Relaxed structures from a DFT study of P on Si's site at the C core of the basal 30° Shockley partial in SiC (P63mc)

They can include metastable forms and reference structures, such as a clean host or a free molecule. Learned potentials proposed many of the starting structures, and made any amorphous part.

The defect in the dipole's cell (C448PSi447, charge -1), relaxed in r2SCAN:
896
Lattice="19.1785 -20.1684 -0.681 18.2296 20.1684 0.7312 0 0 12.3107" pbc="T T T"
Si 20.818 -2.199 0.13
C 15.393 -0.331 0.07
Si 11.791 0.238 0.095
C 17.266 -17.957 0.193
Si 20.835 -17.334 0.197
C 20.898 -5.354 0.241
Si 19.106 -4.728 0.226
C 19.054 -2.834 0.154
C 24.433 -2.801 0.184
Si 15.486 -2.216 0.182
Si 26.209 -2.138 0.196
C 15.55 -15.435 0.286
C 20.885 -15.442 0.251
Si 19.113 -14.81 0.261
C 19.14 -12.913 0.291
C 24.5 -12.927 0.316
Si 15.584 -12.287 0.324
Si 20.926 -12.29 0.292
C 15.592 -10.402 0.323
C 20.932 -10.398 0.302
Si 17.369 -9.771 0.301
Si 22.715 -9.764 0.324
C 17.362 -7.878 0.282
C 22.707 -7.862 0.317
Si 15.581 -7.257 0.297
Si 20.919 -7.244 0.283
C 15.561 -5.374 0.267
Si 13.78 -4.747 0.305
Si 24.474 -4.697 0.278
C 13.736 -2.859 0.259
C 13.805 -12.903 0.364
C 10.258 -10.389 0.426
C 26.288 -10.405 0.385
Si 12.038 -9.771 0.374
C 12.035 -7.89 0.354
Si 10.256 -7.28 0.413
Si 26.286 -7.214 0.392
C 10.255 -5.409 0.422
C 26.282 -5.301 0.359
Si 28.071 -9.772 0.452
C 28.067 -7.858 0.478
Si 8.494 -4.779 0.504
Si 29.895 -4.701 0.544
P 10.235 -2.248 0.451
C 10.229 -0.552 0.49
C 31.673 -5.352 0.597
C 8.542 -2.882 0.558
C 29.939 -2.803 0.604
C 3.226 -2.842 0.668
Si 5.01 -2.212 0.652
Si 31.753 -2.193 0.69
C 5.082 -0.322 0.746
Si 8.647 0.235 0.725
C 31.878 -0.298 0.837
Si 3.331 0.313 0.775
Si 35.418 0.321 0.84
Si 30.141 0.344 0.911
C 3.423 2.203 0.876
Si 7.045 2.786 0.945
C 8.828 2.118 1.008
C 30.201 2.242 1.026
Si 33.738 2.845 0.962
C 7.084 4.686 1.001
Si 5.302 5.336 0.967
Si 7.112 7.856 1.042
Si 28.479 2.972 1.142
Si 10.695 5.285 1.123
Si 32.016 5.375 1.069
C 10.69 7.206 1.125
C 28.49 4.828 1.163
Si 26.71 5.422 1.24
C 26.709 7.299 1.232
Si 12.472 7.846 1.206
Si 28.488 7.907 1.172
C 12.465 9.75 1.216
Si 24.928 10.404 1.227
C 24.932 12.286 1.223
Si 12.473 12.92 1.249
C 25 2.253 1.315
Si 12.515 2.766 1.347
C 12.496 4.673 1.256
C 23.184 4.754 1.321
Si 16.076 5.346 1.325
Si 21.405 5.373 1.341
C 16.054 7.244 1.283
C 21.385 7.266 1.309
Si 17.828 7.874 1.304
Si 23.155 7.899 1.284
C 17.819 9.765 1.292
C 23.151 9.779 1.266
Si 14.248 10.386 1.262
Si 19.597 10.399 1.293
C 14.253 12.289 1.282
C 19.604 12.293 1.301
Si 17.828 12.914 1.309
Si 23.161 12.914 1.27
C 17.853 14.804 1.341
C 23.179 14.796 1.301
Si 16.082 15.437 1.34
Si 21.415 15.435 1.338
Si 25.074 0.353 1.436
C 14.345 2.185 1.42
C 19.71 2.216 1.426
Si 17.918 2.835 1.424
Si 23.224 2.866 1.371
C 17.867 4.725 1.356
C 16.131 17.333 1.402
Si 17.922 17.964 1.419
C 23.345 -0.297 1.524
Si 19.808 0.32 1.53
C 17.997 19.859 1.499
C 18.062 -0.322 1.567
Si 14.479 0.29 1.6
C 19.927 -17.959 1.722
Si 18.165 -17.329 1.74
C 16.394 -2.847 1.723
C 21.732 -2.823 1.692
Si 18.149 -2.21 1.68
Si 23.502 -2.182 1.687
C 12.738 -0.358 1.695
C 18.213 -15.439 1.794
Si 16.445 -14.805 1.824
Si 21.79 -14.814 1.8
C 21.817 -12.915 1.83
Si 18.252 -12.29 1.834
C 18.26 -10.402 1.839
Si 20.039 -9.768 1.838
C 14.7 -7.886 1.845
C 20.032 -7.872 1.824
Si 18.248 -7.252 1.815
C 18.227 -5.365 1.777
C 23.583 -5.335 1.819
Si 16.441 -4.738 1.788
Si 21.783 -4.718 1.774
C 27.207 -2.722 1.816
Si 12.851 -2.229 1.799
C 16.47 -12.913 1.854
Si 12.924 -12.274 1.913
Si 23.606 -12.295 1.852
C 12.929 -10.398 1.905
C 23.61 -10.397 1.87
Si 14.705 -9.773 1.866
Si 25.395 -9.763 1.915
C 25.389 -7.849 1.92
Si 12.921 -7.272 1.882
Si 23.599 -7.232 1.861
C 12.908 -5.394 1.864
Si 11.131 -4.789 1.947
Si 27.192 -4.656 1.904
C 11.082 -2.89 1.93
Si 9.365 -9.771 1.974
C 9.364 -7.896 1.959
Si 7.592 -7.27 2.022
Si 28.966 -7.227 2.034
C 7.601 -5.393 2.046
C 28.976 -5.319 2.051
Si 5.84 -4.746 2.108
Si 29.051 -2.16 2.144
Si 32.581 -4.724 2.16
C 5.877 -2.857 2.167
C 32.631 -2.826 2.228
Si 2.351 -2.206 2.218
Si 7.652 -2.23 2.151
Si 34.43 -2.202 2.267
C 7.732 -0.352 2.265
C 2.419 -0.312 2.295
Si 0.666 0.318 2.317
Si 5.985 0.294 2.308
Si 27.635 0.55 2.347
C 34.516 -0.306 2.366
Si 32.76 0.329 2.403
Si 4.337 2.824 2.436
C 29.273 -0.294 2.455
C 6.108 2.183 2.454
C 32.842 2.219 2.496
C 4.388 4.717 2.491
Si 9.774 2.717 2.622
Si 31.091 2.861 2.566
C 9.79 4.642 2.63
C 31.124 4.75 2.614
Si 8 5.304 2.563
C 8.007 7.22 2.587
C 27.62 2.369 2.705
Si 29.369 5.42 2.694
C 29.376 7.296 2.703
Si 9.793 7.843 2.654
C 9.787 9.752 2.68
Si 11.569 10.388 2.746
Si 25.852 2.919 2.825
C 25.828 4.792 2.798
Si 13.393 5.319 2.796
Si 24.054 5.398 2.844
C 13.376 7.226 2.759
C 18.723 7.255 2.849
C 24.044 7.283 2.821
Si 15.153 7.861 2.81
Si 20.494 7.885 2.846
Si 25.818 7.906 2.777
C 15.144 9.757 2.807
C 20.487 9.771 2.83
C 25.816 9.78 2.759
Si 16.925 10.392 2.829
Si 22.263 10.405 2.81
C 11.57 12.298 2.773
C 16.932 12.29 2.843
C 22.27 12.293 2.812
Si 15.153 12.913 2.831
Si 20.497 12.917 2.84
C 11.604 2.125 2.889
C 22.359 2.23 2.929
Si 15.239 2.819 2.945
C 15.193 4.711 2.865
C 20.529 4.737 2.892
Si 18.746 5.36 2.888
C 15.178 14.806 2.863
C 20.519 14.803 2.871
Si 18.751 15.436 2.889
C 18.796 17.33 2.947
C 26.055 -0.247 2.99
Si 22.448 0.335 3.044
C 17.044 2.205 2.973
Si 20.579 2.847 2.95
C 15.431 -0.337 3.132
C 20.705 -0.312 3.088
Si 17.163 0.309 3.088
C 19.054 -2.835 3.233
Si 20.816 -2.199 3.21
C 17.266 -17.957 3.27
Si 20.831 -17.332 3.275
C 20.884 -15.441 3.329
Si 19.112 -14.809 3.338
C 15.569 -5.38 3.343
C 20.898 -5.354 3.319
Si 19.106 -4.729 3.305
C 13.748 -2.877 3.325
C 24.449 -2.788 3.261
Si 15.498 -2.223 3.253
Si 26.236 -2.118 3.28
Si 11.785 0.234 3.255
C 15.551 -15.434 3.363
C 13.806 -12.904 3.441
C 19.139 -12.913 3.369
C 24.498 -12.924 3.393
Si 15.585 -12.289 3.401
Si 20.925 -12.29 3.37
C 15.594 -10.406 3.399
C 20.932 -10.398 3.38
Si 17.371 -9.773 3.379
Si 22.715 -9.765 3.402
C 12.036 -7.897 3.432
C 17.365 -7.881 3.359
C 22.707 -7.863 3.395
Si 15.586 -7.263 3.374
Si 20.919 -7.245 3.361
C 26.283 -5.301 3.435
Si 13.789 -4.764 3.382
Si 24.48 -4.691 3.355
C 10.257 -10.39 3.504
C 26.288 -10.405 3.463
Si 12.038 -9.776 3.451
Si 28.072 -9.772 3.529
Si 10.254 -7.291 3.487
Si 26.286 -7.214 3.469
C 10.251 -5.425 3.493
C 28.068 -7.857 3.554
Si 8.481 -4.786 3.588
Si 29.894 -4.702 3.626
Si 10.228 -2.312 3.594
C 31.672 -5.352 3.676
C 8.475 -2.916 3.654
C 3.218 -2.844 3.741
C 29.935 -2.804 3.694
Si 4.998 -2.215 3.729
Si 31.748 -2.188 3.775
C 5.054 -0.324 3.816
Si 3.314 0.313 3.847
C 31.858 -0.294 3.934
Si 8.579 0.259 3.87
Si 35.419 0.321 3.916
Si 30.101 0.352 4.006
C 3.418 2.204 3.954
Si 7.032 2.799 4.031
Si 33.738 2.846 4.039
Si 5.299 5.341 4.046
C 10.216 -0.51 4.149
C 8.808 2.136 4.095
C 30.204 2.24 4.11
C 7.079 4.694 4.08
Si 32.017 5.375 4.147
Si 7.112 7.856 4.12
Si 28.474 2.928 4.229
C 28.486 4.804 4.245
Si 10.698 5.288 4.199
C 10.691 7.208 4.202
C 12.504 4.682 4.326
Si 26.712 5.416 4.319
C 26.709 7.296 4.309
Si 12.473 7.847 4.282
Si 28.487 7.908 4.25
C 12.465 9.751 4.293
C 23.151 9.779 4.343
Si 14.249 10.387 4.339
Si 24.928 10.404 4.305
C 24.932 12.286 4.3
Si 12.473 12.92 4.326
Si 23.161 12.913 4.347
C 24.999 2.262 4.389
Si 12.535 2.782 4.417
Si 23.225 2.866 4.446
C 17.867 4.725 4.434
C 23.183 4.754 4.399
Si 16.076 5.346 4.403
Si 21.404 5.374 4.419
C 16.054 7.244 4.36
C 21.385 7.266 4.387
Si 17.828 7.874 4.381
Si 23.154 7.899 4.361
C 17.819 9.765 4.37
Si 19.597 10.399 4.37
C 14.254 12.289 4.36
C 19.605 12.293 4.378
Si 17.829 12.914 4.387
C 17.853 14.804 4.418
C 23.176 14.794 4.377
Si 16.082 15.437 4.417
Si 21.412 15.433 4.415
Si 25.113 0.37 4.497
C 14.363 2.188 4.489
C 19.71 2.216 4.505
Si 17.919 2.835 4.502
C 16.131 17.332 4.478
Si 17.921 17.964 4.496
C 23.365 -0.289 4.586
Si 14.542 0.292 4.65
Si 19.807 0.32 4.612
C 17.996 19.859 4.574
C 12.85 -0.371 4.724
C 18.061 -0.321 4.651
C 19.925 -17.959 4.8
Si 18.163 -17.329 4.818
C 16.393 -2.847 4.802
C 21.735 -2.82 4.768
Si 18.149 -2.209 4.759
Si 23.506 -2.174 4.761
C 18.212 -15.439 4.872
Si 16.444 -14.805 4.902
Si 21.788 -14.812 4.878
C 16.469 -12.913 4.932
C 21.816 -12.913 4.908
Si 18.251 -12.29 4.913
Si 23.607 -12.296 4.931
C 18.26 -10.402 4.917
C 23.61 -10.397 4.948
Si 14.709 -9.779 4.944
Si 20.039 -9.768 4.916
C 14.709 -7.897 4.923
C 20.032 -7.873 4.902
Si 18.249 -7.253 4.893
Si 23.599 -7.231 4.937
C 12.933 -5.426 4.94
C 18.228 -5.366 4.856
C 23.584 -5.335 4.893
Si 16.442 -4.739 4.867
Si 21.785 -4.717 4.851
C 27.198 -2.732 4.897
Si 12.877 -2.261 4.871
Si 12.924 -12.275 4.991
C 12.93 -10.399 4.983
Si 25.395 -9.762 4.992
C 9.365 -7.897 5.04
C 25.389 -7.848 4.998
Si 12.933 -7.289 4.959
Si 11.158 -4.84 5.016
Si 27.189 -4.659 4.982
C 11.171 -3.013 5.006
Si 9.366 -9.772 5.053
Si 7.591 -7.273 5.103
Si 28.966 -7.228 5.112
C 7.594 -5.402 5.129
C 28.974 -5.323 5.13
Si 5.832 -4.75 5.188
Si 32.583 -4.725 5.237
C 5.845 -2.866 5.25
Si 7.608 -2.24 5.217
Si 29.022 -2.149 5.223
C 32.636 -2.829 5.304
Si 2.349 -2.207 5.297
Si 34.434 -2.202 5.344
C 7.617 -0.355 5.333
C 2.413 -0.312 5.373
C 34.525 -0.307 5.442
Si 0.662 0.318 5.396
Si 5.927 0.3 5.387
C 29.161 -0.263 5.516
Si 32.772 0.33 5.472
C 6.095 2.187 5.533
Si 4.33 2.829 5.515
C 32.846 2.22 5.574
Si 31.095 2.864 5.641
C 4.385 4.721 5.569
Si 8.004 5.303 5.641
Si 9.797 2.724 5.696
C 9.797 4.646 5.706
C 31.125 4.752 5.692
C 8.008 7.219 5.665
Si 9.794 7.843 5.732
C 27.591 2.373 5.778
Si 29.371 5.422 5.764
C 13.376 7.228 5.837
C 29.377 7.297 5.778
C 9.788 9.753 5.758
C 25.816 9.78 5.836
Si 11.57 10.388 5.823
C 10.252 -0.523 5.908
Si 25.837 2.929 5.9
C 15.193 4.712 5.944
C 25.822 4.799 5.877
Si 13.394 5.323 5.875
Si 24.051 5.402 5.922
C 18.722 7.255 5.927
C 24.042 7.285 5.898
Si 15.154 7.862 5.887
Si 20.494 7.885 5.924
Si 25.817 7.906 5.854
C 15.145 9.757 5.884
C 20.487 9.771 5.908
Si 16.926 10.393 5.907
Si 22.264 10.405 5.888
C 11.57 12.298 5.85
C 16.933 12.29 5.921
C 22.27 12.293 5.89
Si 15.154 12.913 5.909
Si 20.497 12.916 5.918
C 15.179 14.805 5.941
C 20.518 14.802 5.949
C 25.949 -0.285 6.046
C 11.644 2.149 5.95
C 22.362 2.23 6.007
Si 15.24 2.82 6.024
Si 20.58 2.847 6.029
C 20.53 4.736 5.97
Si 18.746 5.36 5.966
Si 18.75 15.436 5.967
C 18.793 17.33 6.025
Si 22.459 0.335 6.114
Si 27.59 0.554 6.142
C 17.044 2.206 6.052
C 15.424 -0.333 6.221
C 20.712 -0.311 6.166
Si 11.883 0.255 6.185
Si 17.159 0.31 6.175
C 17.265 -17.957 6.349
C 19.053 -2.834 6.313
C 24.433 -2.801 6.34
Si 15.5 -2.22 6.337
Si 20.818 -2.199 6.288
Si 20.829 -17.331 6.353
C 15.55 -15.434 6.442
C 20.882 -15.44 6.406
Si 19.111 -14.808 6.416
C 19.139 -12.913 6.447
Si 20.925 -12.29 6.448
C 17.366 -7.881 6.438
Si 20.919 -7.244 6.439
C 15.571 -5.38 6.423
C 20.898 -5.354 6.397
Si 19.106 -4.729 6.383
Si 24.474 -4.697 6.433
C 13.759 -2.873 6.413
Si 26.209 -2.138 6.352
C 13.805 -12.904 6.52
C 24.501 -12.928 6.471
Si 15.585 -12.289 6.48
C 15.594 -10.406 6.48
C 20.932 -10.398 6.458
C 26.288 -10.405 6.541
Si 12.038 -9.775 6.53
Si 17.371 -9.773 6.457
Si 22.715 -9.764 6.48
C 12.036 -7.897 6.51
C 22.707 -7.862 6.473
Si 15.587 -7.263 6.452
Si 26.286 -7.214 6.548
C 26.281 -5.3 6.514
Si 13.79 -4.761 6.46
Si 10.266 -2.32 6.505
C 10.257 -10.39 6.584
Si 28.072 -9.772 6.607
C 28.067 -7.857 6.633
Si 10.255 -7.288 6.57
C 10.252 -5.426 6.57
Si 8.486 -4.777 6.657
Si 29.895 -4.701 6.699
C 8.492 -2.902 6.704
C 31.673 -5.352 6.753
C 3.212 -2.845 6.823
C 29.94 -2.803 6.759
Si 4.989 -2.216 6.81
Si 31.753 -2.193 6.846
Si 8.684 0.221 6.819
C 5.033 -0.325 6.9
Si 3.304 0.315 6.931
C 31.878 -0.298 6.993
Si 35.417 0.321 6.996
C 3.414 2.206 7.032
Si 30.141 0.344 7.066
Si 7.052 2.776 7.102
Si 33.737 2.845 7.118
Si 5.305 5.334 7.123
C 8.848 2.107 7.157
C 30.201 2.242 7.181
C 7.09 4.681 7.155
Si 32.016 5.375 7.225
Si 7.113 7.856 7.198
Si 28.48 2.972 7.298
C 28.49 4.828 7.319
Si 10.699 5.29 7.279
C 10.691 7.21 7.28
Si 28.487 7.906 7.329
C 12.504 4.689 7.406
Si 26.71 5.422 7.396
C 16.053 7.244 7.438
C 26.708 7.299 7.387
Si 12.473 7.847 7.361
Si 23.154 7.899 7.44
C 12.466 9.751 7.371
C 17.819 9.765 7.448
C 23.151 9.778 7.422
Si 14.249 10.387 7.417
Si 19.597 10.399 7.448
Si 24.928 10.403 7.384
C 14.254 12.289 7.438
C 24.931 12.283 7.38
Si 12.473 12.92 7.404
Si 23.161 12.912 7.427
C 24.999 2.253 7.471
Si 12.534 2.79 7.498
Si 23.224 2.866 7.527
C 17.866 4.725 7.513
C 23.183 4.754 7.477
Si 16.075 5.346 7.482
Si 21.404 5.373 7.498
C 21.385 7.265 7.465
Si 17.827 7.874 7.459
C 19.605 12.293 7.457
Si 17.829 12.915 7.465
C 17.853 14.804 7.497
C 23.174 14.792 7.458
Si 16.082 15.437 7.496
Si 21.411 15.433 7.494
Si 25.074 0.353 7.592
C 14.355 2.19 7.567
C 19.708 2.216 7.583
Si 17.917 2.835 7.581
C 16.131 17.333 7.558
Si 17.922 17.964 7.576
C 18.058 -0.321 7.731
C 23.345 -0.297 7.681
Si 14.484 0.293 7.726
Si 19.806 0.32 7.691
C 17.995 19.859 7.656
C 21.732 -2.823 7.849
Si 18.146 -2.209 7.841
Si 23.502 -2.182 7.844
C 12.747 -0.354 7.784
C 19.926 -17.959 7.879
Si 18.164 -17.329 7.896
C 18.226 -5.365 7.934
Si 16.44 -4.737 7.946
Si 21.783 -4.718 7.93
C 16.389 -2.845 7.887
Si 12.843 -2.236 7.939
C 18.212 -15.439 7.95
Si 16.445 -14.805 7.98
Si 21.791 -14.814 7.955
C 16.47 -12.913 8.011
C 21.817 -12.915 7.985
Si 18.251 -12.29 7.991
Si 23.607 -12.297 8.007
C 18.26 -10.402 7.996
C 23.61 -10.397 8.025
Si 14.705 -9.773 8.022
Si 20.039 -9.768 7.994
C 14.702 -7.888 8
C 20.031 -7.872 7.98
Si 12.923 -7.272 8.036
Si 18.248 -7.252 7.971
Si 23.599 -7.232 8.017
C 12.914 -5.4 8.016
C 23.583 -5.335 7.974
C 27.207 -2.722 7.971
Si 12.924 -12.274 8.07
C 12.929 -10.397 8.062
Si 9.366 -9.768 8.132
Si 25.395 -9.763 8.07
C 9.366 -7.892 8.121
C 25.389 -7.849 8.076
Si 11.139 -4.779 8.082
Si 27.192 -4.656 8.059
C 11.119 -2.911 8.07
Si 7.593 -7.267 8.18
Si 28.966 -7.227 8.19
C 7.6 -5.396 8.203
C 28.976 -5.319 8.207
Si 5.839 -4.744 8.262
Si 32.582 -4.724 8.316
C 5.863 -2.859 8.32
Si 7.644 -2.231 8.276
Si 29.051 -2.161 8.3
C 32.631 -2.826 8.384
Si 2.351 -2.207 8.378
Si 34.431 -2.202 8.424
C 7.698 -0.353 8.353
Si 5.973 0.292 8.432
C 2.413 -0.313 8.458
C 34.517 -0.307 8.523
Si 0.663 0.318 8.477
Si 27.635 0.55 8.503
C 29.273 -0.294 8.61
Si 32.76 0.329 8.559
C 6.108 2.181 8.604
Si 4.339 2.823 8.589
C 4.388 4.717 8.645
C 32.843 2.219 8.652
Si 31.091 2.861 8.722
Si 8.005 5.301 8.717
C 8.008 7.219 8.742
Si 9.798 2.711 8.773
C 9.795 4.643 8.782
C 31.124 4.75 8.77
Si 29.369 5.42 8.85
Si 9.794 7.843 8.81
C 9.788 9.753 8.836
C 27.62 2.369 8.861
C 13.375 7.228 8.917
C 29.376 7.296 8.859
Si 25.818 7.907 8.933
C 25.817 9.781 8.915
Si 11.57 10.388 8.901
C 11.57 12.298 8.928
C 11.637 2.16 9.029
Si 25.852 2.919 8.98
C 15.191 4.711 9.023
C 20.528 4.736 9.048
C 25.828 4.792 8.953
Si 13.391 5.322 8.957
Si 18.745 5.36 9.044
Si 24.055 5.399 9
C 18.722 7.255 9.005
C 24.044 7.284 8.976
Si 15.153 7.862 8.966
Si 20.494 7.885 9.001
C 15.144 9.757 8.962
C 20.487 9.771 8.986
Si 16.925 10.393 8.985
Si 22.263 10.405 8.966
C 16.932 12.29 8.999
C 22.27 12.293 8.969
Si 15.153 12.913 8.987
Si 20.497 12.917 8.997
C 15.178 14.806 9.019
C 20.519 14.802 9.029
Si 18.751 15.436 9.046
C 26.056 -0.247 9.145
C 17.038 2.205 9.13
C 22.358 2.23 9.085
Si 15.235 2.818 9.104
Si 20.577 2.847 9.107
C 18.795 17.33 9.105
C 20.702 -0.312 9.247
Si 17.14 0.309 9.248
Si 22.447 0.335 9.201
C 15.391 -0.332 9.292
Si 11.792 0.261 9.294
C 17.266 -17.957 9.426
Si 20.835 -17.334 9.43
C 19.052 -2.834 9.392
C 24.45 -2.788 9.416
Si 15.478 -2.217 9.416
Si 20.815 -2.199 9.367
Si 26.237 -2.118 9.435
C 10.207 -0.475 9.446
C 15.551 -15.434 9.519
C 20.885 -15.442 9.484
Si 19.113 -14.809 9.494
C 19.14 -12.913 9.524
C 24.5 -12.926 9.548
Si 20.926 -12.29 9.525
C 20.932 -10.398 9.536
Si 17.369 -9.771 9.535
C 17.362 -7.878 9.516
Si 15.581 -7.257 9.529
Si 20.919 -7.245 9.517
C 15.56 -5.373 9.5
C 20.897 -5.354 9.476
Si 13.777 -4.748 9.536
Si 19.105 -4.728 9.462
Si 24.48 -4.691 9.51
C 13.723 -2.86 9.493
C 13.806 -12.903 9.597
Si 15.585 -12.287 9.558
C 15.592 -10.403 9.557
C 26.288 -10.405 9.618
Si 12.037 -9.769 9.608
Si 22.715 -9.765 9.557
C 12.035 -7.888 9.588
C 22.706 -7.863 9.551
Si 10.258 -7.269 9.644
Si 26.286 -7.214 9.624
C 10.257 -5.395 9.648
C 26.284 -5.301 9.59
Si 10.226 -2.24 9.621
C 10.258 -10.387 9.661
Si 28.072 -9.772 9.684
C 28.068 -7.857 9.71
Si 8.485 -4.764 9.734
C 31.672 -5.352 9.831
Si 29.894 -4.702 9.782
C 8.482 -2.899 9.787
C 29.935 -2.804 9.849
C 3.226 -2.843 9.902
Si 5.011 -2.215 9.885
Si 31.748 -2.188 9.931
Si 8.662 0.246 9.928
C 5.072 -0.325 9.968
Si 3.327 0.312 10.004
C 31.858 -0.294 10.089
Si 35.42 0.321 10.073
C 3.422 2.203 10.108
Si 30.101 0.352 10.161
C 8.826 2.132 10.238
Si 7.048 2.788 10.177
Si 33.738 2.846 10.195
C 7.083 4.689 10.232
Si 5.303 5.337 10.2
C 30.204 2.24 10.265
Si 32.017 5.375 10.302
Si 7.112 7.855 10.275
Si 28.474 2.929 10.384
C 28.486 4.804 10.4
Si 10.697 5.286 10.355
C 10.69 7.208 10.358
Si 12.472 7.846 10.44
Si 28.487 7.91 10.406
C 12.465 9.75 10.45
C 24.999 2.262 10.545
C 12.5 4.682 10.49
Si 26.712 5.417 10.474
C 16.053 7.243 10.517
C 21.385 7.266 10.542
C 26.71 7.297 10.465
Si 17.827 7.874 10.537
Si 23.155 7.9 10.517
C 17.819 9.764 10.526
C 23.152 9.779 10.499
Si 14.248 10.386 10.495
Si 19.597 10.399 10.526
Si 24.929 10.406 10.461
C 14.253 12.289 10.516
C 19.604 12.293 10.534
C 24.933 12.288 10.458
Si 12.472 12.92 10.482
Si 17.828 12.914 10.543
Si 23.162 12.915 10.504
C 23.18 14.796 10.535
Si 12.525 2.778 10.577
Si 23.225 2.867 10.601
C 17.865 4.724 10.591
C 23.183 4.755 10.554
Si 16.074 5.344 10.56
Si 21.405 5.374 10.574
C 17.853 14.804 10.575
Si 16.082 15.437 10.573
Si 21.415 15.435 10.572
C 16.132 17.332 10.635
C 23.365 -0.289 10.741
Si 25.114 0.37 10.652
C 14.351 2.19 10.65
C 19.706 2.215 10.661
Si 17.914 2.833 10.659
Si 17.922 17.964 10.654
C 17.998 19.859 10.734
C 18.046 -0.321 10.806
Si 14.478 0.294 10.819
Si 19.797 0.319 10.767
C 21.736 -2.82 10.923
Si 18.142 -2.209 10.915
Si 23.506 -2.174 10.916
C 12.754 -0.348 10.888
C 19.929 -17.96 10.956
Si 18.166 -17.33 10.974
C 18.213 -15.44 11.028
Si 21.791 -14.814 11.032
Si 18.246 -7.251 11.048
C 18.223 -5.364 11.012
C 23.584 -5.335 11.048
Si 16.435 -4.735 11.023
Si 21.785 -4.717 11.006
C 16.384 -2.843 10.961
Si 12.836 -2.218 11.037
Si 16.445 -14.805 11.058
C 16.47 -12.912 11.088
C 21.817 -12.915 11.063
Si 12.924 -12.272 11.146
Si 18.251 -12.29 11.068
Si 23.607 -12.296 11.085
C 12.928 -10.395 11.139
C 18.259 -10.401 11.073
C 23.61 -10.397 11.103
Si 14.704 -9.77 11.099
Si 20.039 -9.768 11.071
Si 25.395 -9.763 11.147
C 14.698 -7.883 11.078
C 20.03 -7.872 11.057
Si 12.92 -7.265 11.114
Si 23.599 -7.232 11.092
C 12.906 -5.387 11.097
Si 27.189 -4.66 11.137
C 27.198 -2.732 11.052
Si 9.367 -9.765 11.207
C 9.368 -7.886 11.194
C 25.389 -7.849 11.153
Si 11.129 -4.774 11.181
C 11.077 -2.893 11.231
Si 7.594 -7.266 11.257
Si 28.966 -7.229 11.268
C 7.603 -5.39 11.284
C 28.974 -5.323 11.285
Si 5.842 -4.744 11.343
Si 7.65 -2.218 11.346
Si 32.583 -4.725 11.393
C 5.878 -2.858 11.41
Si 29.022 -2.149 11.378
C 32.636 -2.829 11.459
Si 2.356 -2.206 11.453
Si 34.433 -2.202 11.5
C 2.428 -0.312 11.533
C 7.7 -0.343 11.464
Si 5.98 0.297 11.522
C 34.524 -0.307 11.598
Si 0.671 0.318 11.553
Si 32.772 0.33 11.627
C 29.161 -0.263 11.671
C 6.107 2.186 11.683
C 32.846 2.22 11.729
Si 4.34 2.825 11.667
C 4.388 4.718 11.723
Si 9.782 2.716 11.847
Si 31.095 2.864 11.796
C 31.125 4.752 11.847
Si 8.002 5.302 11.794
C 8.007 7.219 11.82
C 27.591 2.373 11.934
C 9.791 4.643 11.862
Si 29.371 5.422 11.919
C 29.377 7.298 11.933
Si 9.793 7.842 11.887
C 9.787 9.752 11.914
C 25.822 4.799 12.032
Si 13.389 5.318 12.034
C 13.374 7.225 11.995
Si 15.152 7.861 12.044
Si 25.818 7.908 12.009
C 15.144 9.756 12.04
C 25.818 9.782 11.992
Si 11.569 10.388 11.979
Si 22.264 10.406 12.043
C 11.57 12.298 12.006
C 22.27 12.294 12.046
C 11.612 2.134 12.113
Si 25.837 2.93 12.054
C 15.19 4.71 12.102
C 20.53 4.736 12.125
Si 18.746 5.36 12.121
Si 24.051 5.402 12.077
C 18.723 7.255 12.082
C 24.043 7.286 12.054
Si 20.494 7.885 12.079
C 20.488 9.771 12.063
Si 16.925 10.392 12.062
C 16.932 12.29 12.076
Si 15.153 12.913 12.064
Si 20.498 12.917 12.074
C 15.179 14.805 12.096
C 20.52 14.803 12.106
Si 18.752 15.437 12.123
C 25.949 -0.285 12.201
C 17.037 2.205 12.21
C 22.362 2.23 12.161
Si 15.232 2.816 12.183
Si 20.579 2.847 12.183
C 18.798 17.331 12.182
C 20.711 -0.312 12.318
Si 17.14 0.31 12.33
Si 22.459 0.335 12.267
Si 27.59 0.554 12.297
